Relaxed structures: MgSe0.625Te0.375/GaSb on GaSb(110)

Each layer is strained to the substrate's lattice, and an alloy is one quasirandom cell.

Bulk MgSe0.625Te0.375, strained in its (110) plane (16 Mg, 10 Se and 6 Te atoms), relaxed in r2SCAN+rVV10:
32
Lattice="8.6394 0 0 0 12.218 0 0 0 8.6769" pbc="T T T"
Mg 0.122 0.135 1.091
Mg 4.198 0.089 1.094
Se 2.107 4.504 1.081
Se 6.53 4.508 1.078
Mg 4.317 5.829 1.097
Mg 0.005 6.031 1.097
Se 2.131 10.757 1.076
Te 6.507 10.767 1.078
Mg 6.492 2.962 3.125
Mg 2.045 9.195 3.123
Se 0.036 1.592 3.216
Se 4.275 1.606 3.212
Mg 2.135 3.084 3.241
Se 0.051 7.55 3.218
Te 4.285 7.575 3.219
Mg 6.611 9.068 3.243
Mg 4.31 0.245 5.433
Mg 0.003 0.258 5.427
Se 2.098 4.497 5.419
Te 6.535 4.51 5.416
Mg 4.194 5.961 5.433
Mg 0.126 6.177 5.434
Te 2.139 10.752 5.414
Te 6.494 10.766 5.416
Se 0.037 1.591 7.637
Se 4.274 1.607 7.647
Mg 2.133 3.086 7.592
Se 0.049 7.55 7.643
Te 4.285 7.573 7.645
Mg 6.609 9.069 7.585
Mg 6.494 2.963 7.702
Mg 2.046 9.195 7.699

A superlattice of the two layers (32 Ga, 32 Mg, 32 Sb, 20 Se and 12 Te atoms), relaxed in r2SCAN:
128
Lattice="8.6394 0 0 0 12.218 0 0 0 34.6327" pbc="T T T"
Se 6.508 4.408 1.04
Mg 4.318 5.79 0.996
Se 2.132 4.409 1.068
Se 2.146 10.562 1.053
Te 6.49 10.596 1.097
Mg 0.004 5.912 1.17
Mg 4.182 12.144 1.23
Mg 0.135 12.163 1.187
Mg 6.484 2.808 3.081
Mg 2.044 9.01 3.107
Mg 2.15 2.949 3.23
Te 4.279 7.405 3.22
Se 0.042 1.467 3.256
Se 4.275 1.474 3.293
Se 0.052 7.391 3.304
Mg 6.603 8.871 3.257
Mg 0.009 0.126 5.449
Se 2.104 4.344 5.418
Te 6.536 4.353 5.386
Mg 4.196 5.8 5.432
Te 2.135 10.607 5.381
Te 6.5 10.627 5.39
Mg 4.306 0.089 5.469
Mg 0.13 6.005 5.476
Se 0.041 1.461 7.647
Mg 2.145 2.946 7.594
Se 0.045 7.421 7.647
Te 4.284 7.437 7.628
Mg 6.603 8.931 7.568
Se 4.278 1.47 7.656
Mg 6.492 2.825 7.689
Mg 2.044 9.058 7.675
Se 2.114 4.384 9.736
Se 6.529 4.381 9.727
Se 2.131 10.618 9.714
Te 6.501 10.62 9.74
Mg 4.321 5.709 9.765
Mg 0.006 5.901 9.758
Mg 0.118 12.203 9.756
Mg 4.195 12.165 9.756
Mg 2.041 9.037 11.738
Mg 6.491 2.808 11.751
Se 0.041 1.453 11.871
Se 4.276 1.461 11.862
Mg 2.144 2.939 11.87
Se 0.047 7.4 11.883
Te 4.28 7.419 11.921
Mg 6.605 8.91 11.898
Se 2.101 4.326 14.044
Te 6.535 4.333 14.042
Te 2.129 10.615 13.994
Te 6.504 10.625 14.049
Mg 0.002 0.118 14.085
Mg 4.311 0.068 14.059
Mg 4.199 5.772 14.122
Mg 0.12 5.985 14.074
Mg 2.15 2.909 16.214
Se 0.023 1.425 16.33
Se 4.291 1.422 16.281
Mg 6.48 2.804 16.342
Se 0.021 7.431 16.251
Te 4.307 7.489 16.294
Mg 2.023 9.049 16.263
Mg 6.623 9.007 16.273
Sb 2.156 4.648 18.406
Sb 6.484 4.653 18.433
Sb 2.146 10.804 18.412
Sb 6.493 10.807 18.392
Ga 0.004 0.097 18.511
Ga 4.314 0.077 18.458
Ga 0.004 6.159 18.482
Ga 4.316 6.125 18.596
Sb 4.323 1.705 20.562
Sb 8.635 1.707 20.604
Ga 2.152 3.227 20.615
Ga 6.486 3.241 20.642
Sb 4.323 7.824 20.609
Sb 8.636 7.824 20.552
Ga 2.16 9.355 20.613
Ga 6.479 9.37 20.602
Ga 0.001 0.154 22.749
Ga 4.319 0.165 22.732
Ga 0.001 6.28 22.725
Sb 2.162 4.75 22.771
Sb 6.478 4.755 22.795
Ga 4.319 6.283 22.759
Sb 2.162 10.851 22.786
Sb 6.478 10.853 22.781
Sb 0.001 1.692 24.908
Sb 4.319 1.694 24.903
Ga 2.158 3.222 24.933
Ga 6.482 3.219 24.946
Sb 0.002 7.797 24.904
Sb 4.318 7.798 24.923
Ga 2.16 9.326 24.947
Ga 6.479 9.321 24.935
Ga 0.001 0.168 27.07
Ga 4.319 0.167 27.07
Sb 2.158 4.738 27.102
Sb 6.481 4.739 27.11
Ga 0.001 6.27 27.072
Ga 4.319 6.263 27.071
Sb 2.158 10.858 27.104
Sb 6.481 10.86 27.084
Sb 4.321 1.684 29.244
Sb 8.638 1.683 29.239
Sb 4.322 7.806 29.212
Sb 8.637 7.803 29.234
Ga 6.479 9.335 29.242
Ga 2.158 3.209 29.268
Ga 6.481 3.215 29.278
Ga 2.16 9.328 29.268
Ga 0.001 0.171 31.405
Ga 4.319 0.184 31.424
Sb 2.163 4.77 31.41
Sb 6.475 4.765 31.43
Ga 0.003 6.294 31.405
Ga 4.315 6.307 31.372
Sb 2.163 10.861 31.436
Sb 6.477 10.86 31.405
Ga 6.481 9.187 33.443
Ga 2.153 3.137 33.487
Ga 6.486 3.113 33.499
Ga 2.157 9.218 33.508
Sb 0.012 1.626 33.598
Sb 4.307 1.63 33.636
Sb 0.004 7.699 33.632
Sb 4.315 7.701 33.59
